Relaxed structures from a DFT study of the reaction Si-O + H2O → Si-OH + H-O of one molecule with one Si-O bond in amorphous SiOCN with 11% H (modelled as Si40O40N18C10H14)

They can include metastable forms, forms that only their symmetry keeps from distorting, and reference structures, such as a clean host or a free molecule. Many lattices were held, and may come from another functional. Learned potentials proposed many of the starting structures, and made any amorphous part.

A cell of the film with the gas or its products, at a minimum along the reaction's path (10 C, 16 H, 18 N, 41 O and 40 Si atoms), relaxed in r2SCAN+rVV10:
125
Lattice="11.8071 -0.0246 -0.1788 -0.0242 11.4162 0.0065 -0.1796 0.0069 11.4107" pbc="T T T"
Si 10.097 10.132 -0.124
C 2.264 3.458 0.03
C 0.808 0.764 0.056
Si 7.727 4.647 0.215
Si 9.055 7.528 0.213
C 3.372 6.55 0.342
H 3.903 10.564 0.53
Si 10.807 3.979 0.642
N 1.596 9.318 0.624
C 4.342 9.573 0.628
O 4.091 1.281 0.709
N 6.178 5.034 0.959
Si 1.326 2.317 1.116
Si 3.014 8.39 1.111
H 8.758 2.756 1.193
C 8.996 3.828 1.228
Si 2.713 5.045 1.292
H 5.193 9.619 1.319
Si 0.761 10.656 1.344
N 10.909 9.989 1.393
O 0.038 3.092 1.772
H 11.546 6.044 1.815
O 10.806 5.422 1.912
N 9.259 7.619 1.935
H 10.023 6.039 2.034
O 3.989 4.588 2.211
Si 3.966 1.62 2.286
Si 5.527 4.144 2.317
H 8.9 4.153 2.267
O 2.41 2.182 2.372
O 5.308 2.512 2.511
H 8.418 7.759 2.494
Si 10.559 8.693 2.453
O 2.777 8.094 2.696
O 0.089 7.803 2.772
O 1.327 11.061 2.824
C 1.698 5.477 2.874
H 0.806 4.883 3.06
Si 1.529 7.254 3.314
O 3.869 0.406 3.355
H 8.461 1.775 3.573
H 2.423 5.104 3.61
N 6.438 4.401 3.718
H 6.71 5.358 3.934
O 10.044 9.165 3.918
Si 2.403 0.062 4.044
H 9.356 3.216 4.026
C 8.661 2.458 4.412
H 1.702 2.328 4.538
O 10.355 0.235 4.823
Si 7.102 3.34 4.923
O 1.544 7.624 4.896
O 2.613 10.108 4.906
C 1.712 1.413 5.146
Si 10.483 10.081 5.174
H 0.654 1.152 5.26
Si 9.58 1.438 5.639
O 6.068 2.282 5.624
Si 1.636 9.064 5.646
O 0.182 9.751 5.741
H 8.914 7.595 5.758
O 7.541 4.42 6.024
H 0.797 6.349 6.171
N 8.121 7.099 6.157
O 9.509 9.724 6.42
O 10.715 2.201 6.532
O 8.528 0.696 6.644
O 9.999 5.053 6.576
Si 8.45 5.504 6.747
Si 2.353 1.917 6.842
O 3.912 1.501 6.919
N 0.802 5.642 6.897
N 6.85 9.76 6.929
Si 5.451 1.935 7.089
O 2.445 3.535 7.061
O 5.618 7.346 7.097
Si 7.076 8.052 7.142
O 2.115 8.704 7.121
O 3.596 5.895 7.234
Si 8.355 10.598 7.182
Si 2.248 5.057 7.574
Si 11.25 5.144 7.612
O 4.099 10.281 7.755
O 6.087 0.651 7.858
Si 11.537 2.114 7.941
O 5.741 3.218 8.028
Si 5.675 10.508 8.036
N 1.24 1.298 8.073
Si 4.626 6.699 8.218
O 8.024 5.362 8.297
Si 2.915 9.338 8.364
N -0.002 3.745 8.682
O 10.729 6.225 8.738
N 7.619 7.895 8.796
O 8.532 10.486 8.796
O 10.706 1.167 8.967
N 2.122 5.281 9.295
C 3.732 7.977 9.276
Si 7.354 6.334 9.406
N 1.81 10.207 9.386
Si 5.817 3.898 9.482
C 5.553 5.718 9.518
Si 1.671 0.497 9.604
Si 7.663 9.38 9.645
N 6.003 9.903 9.639
O 3.118 1.227 9.784
Si 0.99 4.238 10.113
Si 2.471 6.803 10.057
N 0.925 7.571 10.063
Si 11.363 6.544 10.2
O 11.096 9.796 10.17
O 7.22 3.701 10.319
O 4.719 3.182 10.424
Si 0.814 9.226 10.423
Si 4.918 8.868 10.519
Si 10.726 1.273 10.594
Si 3.485 2.321 10.918
O 10.434 2.821 10.855
N 8.075 6.187 10.967
O 9.548 0.291 11.131
N 8.512 9.147 11.105
N -0.12 5.089 11.174
O 10.438 7.396 11.2
Si 5.08 6.175 11.331
O 5.778 7.687 11.323

A cell of the film with the gas or its products, at a minimum along the reaction's path (10 C, 16 H, 18 N, 41 O and 40 Si atoms), relaxed in r2SCAN+rVV10:
125
Lattice="11.8071 -0.0246 -0.1788 -0.0242 11.4162 0.0065 -0.1796 0.0069 11.4107" pbc="T T T"
C 0.797 0.748 -0.003
C 2.308 3.436 0.009
Si 9.066 7.508 0.237
Si 7.758 4.708 0.278
C 3.38 6.532 0.311
Si 10.826 3.873 0.417
H 3.898 10.546 0.513
N 1.596 9.301 0.592
C 4.339 9.555 0.603
O 4.084 1.245 0.717
N 6.162 5.044 0.996
Si 1.335 2.285 1.056
Si 3.012 8.368 1.082
C 9.217 4.218 1.304
Si 2.707 5.06 1.283
H 5.194 9.598 1.288
Si 0.751 10.627 1.318
N 10.908 9.975 1.36
O -0.001 3.049 1.634
H 9.064 3.227 1.757
N 9.237 7.66 1.926
H 9.311 4.92 2.141
Si 3.925 1.611 2.284
O 2.365 2.163 2.349
O 3.927 4.72 2.336
H 0.393 5.329 2.33
Si 5.465 4.202 2.367
Si 10.509 8.708 2.45
O 5.2 2.577 2.519
H 8.405 7.732 2.505
C 1.43 5.48 2.624
O 2.747 8.051 2.655
O 1.329 11.045 2.789
O 0.045 7.861 2.878
O 3.857 0.389 3.342
Si 1.487 7.218 3.261
H 1.64 4.752 3.419
H 10.523 6.264 3.498
H 8.443 1.678 3.573
N 6.462 4.384 3.72
H 9.332 3.158 3.937
H 6.861 5.308 3.879
O 9.942 9.222 3.884
Si 2.399 0.006 4.025
O 9.968 5.701 4.056
C 8.669 2.399 4.374
H 1.728 2.265 4.525
O 10.428 0.216 4.847
H 10.513 5.367 4.787
Si 7.127 3.302 4.906
O 1.618 7.507 4.865
O 2.608 10.034 4.854
C 1.741 1.358 5.142
Si 10.484 10.044 5.158
H 0.682 1.108 5.276
H 8.694 7.395 5.405
Si 9.611 1.415 5.619
O 6.078 2.265 5.62
Si 1.649 8.968 5.59
O 0.175 9.614 5.65
O 7.595 4.343 6.028
H 0.793 6.365 6.208
N 8.135 7.044 6.175
O 9.541 9.71 6.429
O 10.742 2.202 6.504
O 8.552 0.678 6.622
O 10.01 4.965 6.628
Si 2.387 1.891 6.825
Si 8.461 5.457 6.752
N 0.796 5.611 6.887
N 6.867 9.73 6.89
O 3.949 1.517 6.952
O 2.434 3.515 7.015
Si 5.5 1.919 7.1
O 5.618 7.339 7.091
Si 7.093 8.023 7.114
O 2.116 8.661 7.083
O 3.613 5.865 7.206
Si 8.369 10.577 7.159
Si 2.262 5.034 7.537
Si 11.267 5.106 7.639
O 4.106 10.249 7.71
O 6.114 0.607 7.832
Si 11.568 2.081 7.905
Si 5.686 10.467 7.996
N 1.273 1.274 8.051
O 5.851 3.168 8.069
Si 4.64 6.664 8.202
O 8.024 5.335 8.302
Si 2.922 9.303 8.319
N 0.032 3.701 8.688
O 10.731 6.193 8.743
N 7.625 7.87 8.765
O 8.526 10.468 8.774
O 10.724 1.111 8.899
C 3.736 7.95 9.247
N 2.151 5.261 9.263
N 1.817 10.171 9.348
Si 7.354 6.325 9.397
Si 5.883 3.861 9.523
C 5.563 5.679 9.517
Si 1.688 0.462 9.577
Si 7.669 9.35 9.618
N 6.005 9.871 9.605
O 3.136 1.183 9.782
Si 2.486 6.784 10.031
Si 1.054 4.211 10.084
N 0.931 7.531 10.054
O 11.101 9.751 10.136
Si 11.364 6.521 10.201
O 4.773 3.117 10.43
O 7.26 3.696 10.428
Si 0.821 9.195 10.392
Si 10.697 1.202 10.521
Si 4.916 8.852 10.491
O 10.237 2.727 10.765
Si 3.519 2.279 10.908
N 8.048 6.213 10.96
O 9.534 0.229 11.072
N -0.121 5.031 11.129
N 8.524 9.107 11.066
O 10.451 7.342 11.224
Si 5.086 6.165 11.322
O 5.77 7.677 11.302
Si 9.919 10.088 11.253

A cell of the film after the reaction (10 C, 16 H, 18 N, 41 O and 40 Si atoms), relaxed in r2SCAN+rVV10:
125
Lattice="11.8071 -0.0246 -0.1788 -0.0242 11.4162 0.0065 -0.1796 0.0069 11.4107" pbc="T T T"
Si 10.09 10.15 -0.109
C 2.238 3.474 0.027
C 0.84 0.735 0.053
Si 7.699 4.645 0.204
C 3.356 6.567 0.34
Si 9.035 7.546 0.267
H 3.892 10.577 0.546
N 1.6 9.323 0.612
C 4.338 9.588 0.636
O 4.084 1.32 0.703
Si 10.723 4.112 0.66
H 8.68 2.625 0.934
N 6.145 5.044 0.947
Si 1.379 2.253 1.057
C 8.924 3.677 1.124
Si 3.01 8.397 1.111
Si 2.695 5.079 1.307
H 5.193 9.632 1.322
N 10.916 10.011 1.403
Si 0.763 10.638 1.35
H 11.144 6.093 1.782
O 0.031 2.986 1.875
O 10.656 5.264 1.877
N 9.188 7.766 1.952
H 8.842 3.901 2.188
Si 3.972 1.643 2.284
Si 5.504 4.192 2.326
O 3.96 4.643 2.256
O 2.403 2.196 2.362
O 5.288 2.558 2.515
H 8.361 7.862 2.532
Si 10.534 8.703 2.46
O 0.054 7.779 2.714
O 2.751 8.111 2.694
H 0.261 3.317 2.761
O 1.34 11.078 2.819
H 0.604 5.127 2.904
C 1.63 5.486 2.852
Si 1.488 7.271 3.289
O 3.873 0.432 3.353
H 8.489 1.847 3.552
H 2.209 4.986 3.638
N 6.43 4.438 3.719
H 6.746 5.387 3.91
Si 2.411 0.067 4.044
O 10.119 9.182 3.956
H 9.343 3.298 4.066
C 8.664 2.505 4.415
H 1.794 2.357 4.542
O 10.351 0.273 4.825
Si 7.092 3.373 4.92
O 1.471 7.668 4.87
O 2.625 10.115 4.899
C 1.72 1.436 5.137
H 0.646 1.226 5.208
Si 10.508 10.123 5.199
Si 9.568 1.469 5.64
O 6.055 2.306 5.608
Si 1.629 9.088 5.644
H 8.859 7.607 5.681
O 0.212 9.843 5.801
O 7.533 4.439 6.034
H 0.786 6.39 6.177
N 8.101 7.126 6.156
O 9.517 9.767 6.433
O 10.705 2.226 6.538
O 8.513 0.729 6.641
O 9.988 5.087 6.575
Si 8.438 5.535 6.746
Si 2.338 1.942 6.844
O 3.895 1.527 6.908
N 0.79 5.682 6.903
N 6.846 9.791 6.928
O 2.416 3.562 7.05
Si 5.436 1.962 7.073
O 5.598 7.391 7.097
Si 7.065 8.081 7.144
O 2.138 8.696 7.101
O 3.586 5.914 7.24
Si 8.35 10.63 7.183
Si 2.233 5.084 7.578
Si 11.232 5.191 7.616
O 4.092 10.304 7.752
O 6.069 0.683 7.852
Si 11.521 2.154 7.949
O 5.708 3.256 8
Si 5.668 10.535 8.035
N 1.225 1.332 8.081
Si 4.615 6.731 8.217
O 8.016 5.397 8.297
Si 2.913 9.348 8.352
N -0.027 3.784 8.68
O 10.707 6.263 8.746
N 7.609 7.923 8.796
O 8.518 10.528 8.797
O 10.689 1.229 8.995
N 2.109 5.295 9.3
C 3.718 7.999 9.281
Si 7.354 6.364 9.418
N 1.8 10.221 9.364
Si 5.793 3.94 9.451
C 5.543 5.754 9.51
Si 1.679 0.504 9.587
Si 7.661 9.407 9.645
N 5.994 9.928 9.638
O 3.121 1.239 9.776
Si 0.953 4.267 10.115
Si 2.452 6.822 10.055
N 0.909 7.596 10.051
Si 11.339 6.588 10.212
O 11.095 9.833 10.176
O 7.19 3.731 10.28
O 4.687 3.229 10.392
Si 0.807 9.247 10.414
Si 4.911 8.892 10.519
Si 10.768 1.279 10.618
Si 3.48 2.348 10.898
O 10.669 2.838 10.959
N 8.064 6.2 10.986
N 8.51 9.171 11.093
O 9.571 0.327 11.156
N -0.133 5.132 11.17
O 10.418 7.43 11.221
Si 5.066 6.196 11.322
O 5.764 7.707 11.323

A cell of the film with the gas or its products, at a minimum along the reaction's path (10 C, 16 H, 18 N, 41 O and 40 Si atoms), relaxed in r2SCAN+rVV10:
125
Lattice="11.2097 -0.1051 0.1623 -0.1026 11.5566 -0.0833 0.1609 -0.0828 11.475" pbc="T T T"
H 6.246 1.856 0.149
Si 4.408 4.391 0.125
Si 5.132 7.1 0.158
C 6.141 0.774 0.334
H 11.147 6.216 0.431
H 1.487 6.384 0.352
O 10.27 9.083 0.414
Si 0.529 9.879 0.417
O 11.201 1.186 0.486
O 0.727 5.806 0.524
Si 3.442 9.31 0.471
Si 8.203 7.248 0.581
N 1.826 8.757 0.636
C 6.675 6.204 0.716
Si 7.912 0.371 0.92
Si 4.337 0.615 0.93
H 0.271 3.857 1.046
O 4.483 8.23 1.11
O 8.799 1.719 1.274
O 3.833 10.659 1.304
H 1.673 8.318 1.549
Si 10.389 1.734 1.753
N 0.009 3.304 1.866
N 4.832 4.291 1.868
O 8.883 7.204 2.022
O 0.487 10.455 1.966
O 4.06 1.73 2.143
O 7.768 10.979 2.169
Si 6.131 5.392 2.267
N 7.601 4.679 2.817
Si 4.482 3.06 3.078
Si 8.735 5.979 3.068
N 10.478 0.78 3.17
O 10.122 5.256 3.253
O 5.776 6.52 3.421
Si 11.188 4.072 3.456
O 6.862 8.952 3.533
Si 10.859 10.75 3.456
Si 7.885 10.21 3.587
O 5.939 2.827 3.81
H 0.734 7.978 3.837
N 9.53 9.667 3.848
O 8.404 2.126 3.919
O 1.148 5.103 3.917
Si 7.436 3.421 3.981
Si 6.661 7.556 4.34
Si 9.862 1.677 4.468
H 2.364 3.039 4.503
O 10.785 3.002 4.629
C 8.402 6.915 4.558
C 3.401 3.34 4.709
O 0.552 10.966 4.702
C 0.257 7.756 4.802
Si 9.663 8.265 4.908
O 7.404 11.085 4.898
Si 0.592 5.962 5.238
H 3.807 2.482 5.279
N 7.872 4.103 5.484
H 0.758 8.412 5.53
O 5.859 7.861 5.712
N 9.785 0.671 5.846
Si 8.695 5.601 5.762
O 4.101 6.011 5.989
Si 3.171 4.672 6.158
N 10.355 5.3 6.172
Si 8.192 0.248 6.276
O 1.732 5.481 6.296
Si 11.278 -0.061 6.352
O 9.155 8.711 6.41
O 7.391 1.63 6.622
O 0.813 1.338 6.813
Si 4.833 7.225 6.79
Si 7.766 3.192 6.929
O 7.942 6.172 7.05
O 0.039 10.479 7.292
O 4.1 8.471 7.534
O 8.234 10.862 7.507
O 3.328 3.889 7.62
H 3.304 11.368 7.585
Si 10.501 4.53 7.702
H 1.56 7.684 7.783
Si 8.608 9.297 7.812
N 9.189 3.431 7.885
N 6.56 3.929 7.912
O 0.555 3.698 7.953
O 5.503 6.409 8
Si 6.881 5.605 8.113
Si 0.609 2.1 8.254
O 7.171 8.776 8.424
N 3.149 10.901 8.47
C 1.619 8.352 8.649
Si 3.259 9.218 8.732
Si 0.278 9.613 8.71
O 10.548 5.765 8.795
N 2.07 1.755 9.045
O 4.771 2.151 8.973
Si 3.317 2.953 8.987
Si 6.158 2.929 9.245
C 9.784 8.747 9.168
N 10.416 1.584 9.439
O 7.508 1.978 9.412
Si 9.017 2.661 9.447
Si 9.528 6.78 9.526
H 1.468 7.725 9.54
C 7.745 6.233 9.555
Si 2.489 0.255 9.817
Si 7.027 7.908 9.782
O 5.503 7.757 10.212
C 0.763 10.797 10.182
O 3.688 9.395 10.328
N 5.999 3.95 10.622
Si 10.678 0.385 10.676
C 3.107 3.617 10.738
N 8.81 3.825 10.738
H 6.265 0.263 10.792
H 2.363 4.422 10.775
Si 7.418 4.923 10.846
Si 9.259 9.469 10.826
H 9.671 4.28 11.043
N 9.055 11.162 11.047
O 3.443 0.684 11.115
H 2.645 2.759 11.227
O 9.68 6.57 11.176
N 7.855 8.575 11.21
O 4.166 5.891 11.433

A cell of the film after the reaction (10 C, 16 H, 18 N, 41 O and 40 Si atoms), relaxed in r2SCAN+rVV10:
125
Lattice="11.2097 -0.1051 0.1623 -0.1026 11.5566 -0.0833 0.1609 -0.0828 11.475" pbc="T T T"
Si 4.364 4.305 0.101
Si 5.039 7.004 0.14
O 0.911 8.028 0.17
C 6.383 1.127 0.377
O 0.138 1.168 0.351
H 6.592 2.199 0.36
H 1.759 7.632 0.403
H 10.296 8.035 0.407
O 10.116 9.011 0.447
Si 3.765 9.482 0.443
Si 0.739 9.675 0.514
Si 8.05 7.197 0.569
C 6.585 6.106 0.691
Si 4.618 0.677 0.807
O 4.813 10.637 0.897
Si 8.008 0.418 1.007
H 0.622 3.59 1.05
O 4.429 8.137 1.103
N 2.332 9.986 1.097
O 9.001 1.7 1.325
Si 10.581 1.626 1.797
N 4.799 4.182 1.845
N 0.249 3.18 1.903
O 8.704 7.193 2.025
O 0.175 10.124 2.031
H 2.367 10.434 2.003
O 4.117 1.591 2.129
O 7.761 10.979 2.222
Si 6.091 5.293 2.256
N 7.572 4.594 2.807
O 10.128 5.19 2.942
Si 8.714 5.904 3.015
Si 4.466 2.949 3.061
N 10.556 0.698 3.225
Si 11.17 4.047 3.401
O 5.748 6.426 3.405
O 6.799 8.876 3.54
Si 10.766 10.615 3.524
Si 7.799 10.151 3.622
O 5.904 2.776 3.835
H 0.681 7.908 3.843
O 8.34 1.998 3.895
O 1.074 5.095 3.916
Si 7.418 3.331 3.975
N 9.411 9.607 3.96
Si 6.64 7.457 4.322
Si 9.819 1.613 4.448
H 2.294 2.988 4.415
O 10.648 3.01 4.549
C 8.403 6.802 4.539
C 3.337 3.234 4.66
C 0.217 7.702 4.82
O 0.488 10.84 4.759
Si 9.612 8.179 4.943
O 7.297 11.025 4.925
H 3.681 2.347 5.226
Si 0.567 5.917 5.271
N 7.895 4 5.473
H 0.712 8.384 5.526
O 5.844 7.74 5.704
N 9.732 0.619 5.836
Si 8.682 5.51 5.763
O 4.091 5.883 5.963
Si 3.144 4.558 6.13
N 10.341 5.23 6.2
Si 8.141 0.179 6.273
O 1.716 5.384 6.293
Si 11.216 -0.12 6.377
O 9.11 8.564 6.458
O 7.353 1.561 6.63
O 0.745 1.296 6.821
Si 4.801 7.111 6.77
Si 7.769 3.109 6.931
O 7.905 6.089 7.031
H 1.484 7.759 7.542
O 4.058 8.344 7.518
O 11.154 10.345 7.499
O 8.205 10.781 7.493
O 3.298 3.758 7.584
Si 10.493 4.458 7.737
H 3.45 11.244 7.683
Si 8.561 9.218 7.82
N 9.189 3.347 7.899
N 6.546 3.856 7.88
O 0.545 3.627 8.022
O 5.465 6.307 7.991
Si 6.853 5.525 8.097
Si 0.593 2.013 8.294
O 7.108 8.708 8.407
C 1.537 8.273 8.506
N 3.194 10.763 8.537
Si 3.195 9.066 8.727
Si 0.233 9.55 8.729
O 10.507 5.698 8.832
O 4.762 2.056 8.937
N 2.069 1.617 9.047
Si 3.297 2.831 8.957
Si 6.134 2.859 9.204
C 9.722 8.695 9.197
H 1.37 7.521 9.287
O 7.494 1.92 9.354
N 10.42 1.513 9.511
Si 9.008 2.58 9.465
C 7.706 6.168 9.544
Si 9.482 6.721 9.553
Si 6.95 7.83 9.754
Si 2.514 0.129 9.865
O 5.432 7.639 10.185
C 0.763 10.659 10.205
O 3.516 9.089 10.356
N 5.935 3.9 10.56
Si 10.737 0.279 10.728
C 3.064 3.519 10.708
N 8.744 3.746 10.75
H 2.34 4.346 10.705
H 6.6 0.724 10.802
Si 7.358 4.855 10.82
Si 9.132 9.445 10.812
O 3.573 0.606 11.102
N 9.081 11.123 11.124
H 2.592 2.668 11.2
H 9.584 4.156 11.157
O 9.591 6.557 11.216
N 7.734 8.533 11.185
O 4.074 5.794 11.439

A cell of the film with the gas or its products, at a minimum along the reaction's path (10 C, 16 H, 18 N, 41 O and 40 Si atoms), relaxed in r2SCAN+rVV10:
125
Lattice="11.6475 0.0188 0.1176 0.0186 11.5256 -0.0268 0.1177 -0.0266 11.4698" pbc="T T T"
H 6.188 3.162 0.313
O 0.097 4.18 0.28
N 4.043 5.842 0.336
Si 7.395 5.101 0.368
Si 5.193 7.139 0.561
C 9.264 5.163 0.693
O 11.547 6.978 0.693
Si 8.004 7.864 0.719
O 7.397 9.358 0.687
O 0.036 0.828 0.838
Si 10.295 3.618 0.895
Si 8.06 10.847 0.896
N 6.803 6.625 0.967
H 3.648 8.934 0.961
N 6.562 3.726 1.085
Si 11.182 10.843 1.221
C 4.371 8.425 1.607
O 1.752 5.325 1.748
Si 3.361 5.18 1.789
N 9.584 10.54 1.781
H 5.084 9.196 1.911
O 7.143 0.132 2.007
Si 0.667 6.541 1.994
O 3.976 3.698 2.067
N 9.007 7.714 2.085
O 0.636 10.295 2.134
Si 9.341 6.045 2.347
Si 5.552 3.404 2.459
H 11.292 2.266 2.692
C 10.546 3.07 2.717
N 1.641 7.816 2.766
Si 9.466 9.171 2.858
O 5.59 1.874 3.046
O 3.81 6.132 3.022
Si 3.399 7.722 3.005
H 9.618 2.61 3.093
O 8.231 5.223 3.217
C 10.922 6.043 3.228
Si 0.79 9.22 3.316
Si 6.352 0.445 3.391
O 5.308 10.728 3.615
O 5.872 4.409 3.714
N 10.827 8.836 3.852
O 8.212 9.38 3.88
Si 11.043 4.385 4.012
Si 6.99 5.453 4.226
O 6.639 7.053 4.23
H 3.841 2.371 4.534
N 3.846 8.391 4.514
O 1.534 10.012 4.51
H 1.694 3.754 4.637
Si 10.622 7.291 4.593
H 8.439 0.4 4.667
N 0.876 4.357 4.768
C 7.397 0.615 4.949
Si 7.664 8.195 4.87
Si 4.895 9.744 4.864
H 4.042 3.829 4.967
O 3.459 3.064 5.093
H 7.377 1.664 5.284
O 9.968 4.51 5.274
N 9.06 7.175 5.378
O 0.132 6.953 5.553
O 7.447 5.064 5.754
O 2.594 6.177 5.801
Si 1.064 5.647 5.878
C 6.521 9.291 5.879
N 3.875 10.641 5.94
Si 3.308 7.609 6
Si 2.19 10.233 5.956
Si 8.992 5.516 6.098
Si 7.025 11.092 6.439
O 4.694 7.271 6.739
O 1.339 11.429 6.709
N 2.295 8.727 6.869
Si 5.903 8.231 7.244
O 5.73 0.271 7.278
H 3.555 2.091 7.35
O 0.637 5.292 7.4
Si 4.499 10.786 7.554
O 8.144 11.122 7.609
N 9.495 5.309 7.728
H 2.2 3.095 7.852
C 2.778 2.2 8.118
O 6.822 7.118 8.058
Si 1.759 0.628 8.175
N 5.262 9.391 8.299
H 8.891 5.802 8.39
Si 11.028 5.045 8.505
Si 2.267 9.175 8.531
C 3.047 10.906 8.696
O 9.474 1.49 8.832
O 0.712 9.292 8.935
O 4.639 5.811 9.036
Si 8.823 11.513 9.024
O 9.946 10.346 9.131
N 11.516 3.547 9.277
Si 6.15 6.39 9.374
C 0.39 0.641 9.508
H 7.273 4.358 9.547
O 3.149 8.281 9.586
Si 10.72 2.07 9.703
Si 11.427 10.433 9.741
Si 3.46 2.386 9.848
O 11.005 6.092 9.764
Si 4.707 8.835 9.801
O 2.173 5.013 10.035
N 7.131 5.191 10.122
O 4.388 3.637 10.216
O 4.413 1.15 10.331
Si 3.797 5.153 10.261
Si 1.079 3.858 10.424
N 5.716 7.667 10.442
Si 3.674 11.246 10.383
H 6.875 11.293 10.542
C 7.895 0.12 10.705
O 4.703 10.102 10.835
H 7.806 1.198 10.893
N 2.027 2.479 10.854
O 9.19 7.579 10.953
Si 1.263 0.97 11.118
O 10.069 2.416 11.221
Si 10.386 6.453 11.215
O 11.399 10.01 11.301
O 2.443 11.392 11.428

A cell of the film with the gas or its products, at a minimum along the reaction's path (10 C, 16 H, 18 N, 41 O and 40 Si atoms), relaxed in r2SCAN+rVV10:
125
Lattice="11.6475 0.0188 0.1176 0.0186 11.5256 -0.0268 0.1177 -0.0266 11.4698" pbc="T T T"
O 0.058 4.165 0.24
H 6.175 3.12 0.293
Si 7.343 5.084 0.325
N 3.998 5.837 0.302
Si 5.157 7.131 0.523
C 9.221 5.152 0.645
O 11.511 6.965 0.634
O 7.359 9.347 0.635
Si 7.963 7.852 0.67
Si 10.251 3.608 0.847
O 11.644 0.843 0.908
N 6.764 6.615 0.933
H 3.617 8.934 0.918
Si 8.017 10.838 0.851
N 6.509 3.719 1.058
Si 11.143 10.839 1.177
C 4.337 8.422 1.565
O 1.709 5.312 1.721
N 9.545 10.532 1.732
Si 3.323 5.174 1.754
Si 0.63 6.541 1.937
H 5.053 9.189 1.87
O 7.104 0.108 1.972
N 8.972 7.708 2.034
O 3.919 3.692 2.056
O 0.598 10.301 2.095
Si 9.309 6.041 2.291
Si 5.499 3.386 2.438
H 11.241 2.256 2.653
C 10.502 3.066 2.671
N 1.602 7.816 2.709
Si 9.426 9.165 2.809
O 5.562 1.858 2.994
O 3.767 6.133 2.983
Si 3.36 7.722 2.959
H 9.572 2.617 3.055
O 8.215 5.215 3.179
C 10.889 6.044 3.173
Si 0.752 9.217 3.268
Si 6.306 0.435 3.352
O 5.271 10.708 3.573
O 5.844 4.401 3.672
N 10.789 8.832 3.801
O 8.176 9.368 3.836
Si 11.011 4.387 3.951
Si 6.958 5.442 4.162
O 6.609 7.039 4.19
H 1.721 4.049 4.261
Si 10.588 7.289 4.542
N 3.804 8.381 4.471
O 1.494 9.994 4.47
H 8.395 0.4 4.633
N 0.858 4.333 4.716
Si 7.628 8.187 4.829
Si 4.856 9.733 4.823
C 7.351 0.603 4.912
O 9.984 4.522 5.246
H 7.316 1.649 5.254
N 9.029 7.166 5.334
O 0.096 6.954 5.505
O 7.439 5.04 5.691
Si 1.019 5.641 5.829
O 2.549 6.163 5.755
C 6.483 9.273 5.839
Si 2.152 10.216 5.914
N 3.835 10.623 5.901
Si 3.269 7.594 5.954
Si 8.979 5.516 6.055
Si 6.985 11.079 6.401
O 4.656 7.244 6.69
O 1.3 11.413 6.664
N 2.257 8.709 6.829
H 6.549 4.035 6.937
O 5.69 0.245 7.244
Si 5.861 8.209 7.201
H 3.547 2.051 7.317
O 0.57 5.262 7.334
Si 4.46 10.764 7.513
O 8.108 11.1 7.567
N 9.445 5.27 7.685
H 2.171 3.081 7.785
O 6.17 3.667 7.756
H 5.297 4.078 7.835
O 6.774 7.093 8.015
Si 1.72 0.611 8.129
C 2.747 2.187 8.06
N 5.212 9.364 8.255
H 8.785 5.659 8.364
Si 10.975 5.023 8.46
Si 2.225 9.161 8.491
C 3.007 10.893 8.653
O 9.439 1.473 8.784
O 0.668 9.28 8.887
O 4.58 5.811 8.999
Si 8.779 11.503 8.983
O 9.902 10.335 9.103
N 11.476 3.532 9.233
Si 6.111 6.37 9.339
C 0.353 0.63 9.461
H 7.066 4.32 9.503
O 3.102 8.27 9.553
Si 10.678 2.055 9.658
O 10.964 6.076 9.713
Si 11.387 10.421 9.699
Si 3.423 2.376 9.8
Si 4.664 8.82 9.761
O 2.119 5.012 9.996
N 7.072 5.165 10.089
O 4.332 3.639 10.167
Si 3.741 5.153 10.231
O 4.373 1.142 10.282
Si 3.636 11.237 10.338
Si 1.034 3.847 10.38
N 5.673 7.653 10.401
H 6.829 11.291 10.499
C 7.849 0.116 10.662
H 7.762 1.195 10.845
N 1.987 2.469 10.799
O 4.666 10.093 10.789
O 9.146 7.564 10.902
Si 1.225 0.96 11.071
O 10.028 2.404 11.176
Si 10.341 6.439 11.162
O 11.374 10.001 11.26
O 2.407 11.385 11.385
